Relaxed surfaces of Ti4GaB7 (Cmcm)

Miller indices refer to the conventional cell with roughly a = 3.2 Å, b = 45.7 Å, c = 3.0 Å. A slab's termination, or an adsorbate's site, needn't be the most stable one. Unless it was free, the lattice is the bulk crystal's, which may come from another functional.

A (010) slab (14 B, 2 Ga and 8 Ti atoms), relaxed in r2SCAN:
24
Lattice="3.0247 0 0 0 3.2179 0 0 0 36.2221" pbc="T T F"
Ga 2.269 0 7.483
Ti 0.756 1.609 8.99
B 2.269 0 9.807
B 0.756 0 10.674
Ti 2.269 1.609 11.552
B 0.756 0 12.436
B 2.269 0 13.307
Ti 0.756 1.609 14.176
B 2.269 0 15.054
B 0.756 0 15.926
Ti 2.269 1.609 16.802
B 0.756 0 17.673
B 2.269 0 18.549
Ti 0.756 1.609 19.42
B 2.269 0 20.296
B 0.756 0 21.168
Ti 2.269 1.609 22.046
B 0.756 0 22.915
B 2.269 0 23.786
Ti 0.756 1.609 24.67
B 2.269 0 25.548
B 0.756 0 26.415
Ti 2.269 1.609 27.232
Ga 0.756 0 28.739
